Relaxed crystal structures

CsMg2Si2 (I4/mmm), relaxed in r2SCAN:
{"group": "I4/mmm", "cell": {"a": 4.93, "c": 10.5}, "sites": [["Cs", "2a", 0, 0, 0], ["Mg", "4d", 0, 0.5, 0.25], ["Si", "4e", 0, 0, 0.3864]]}
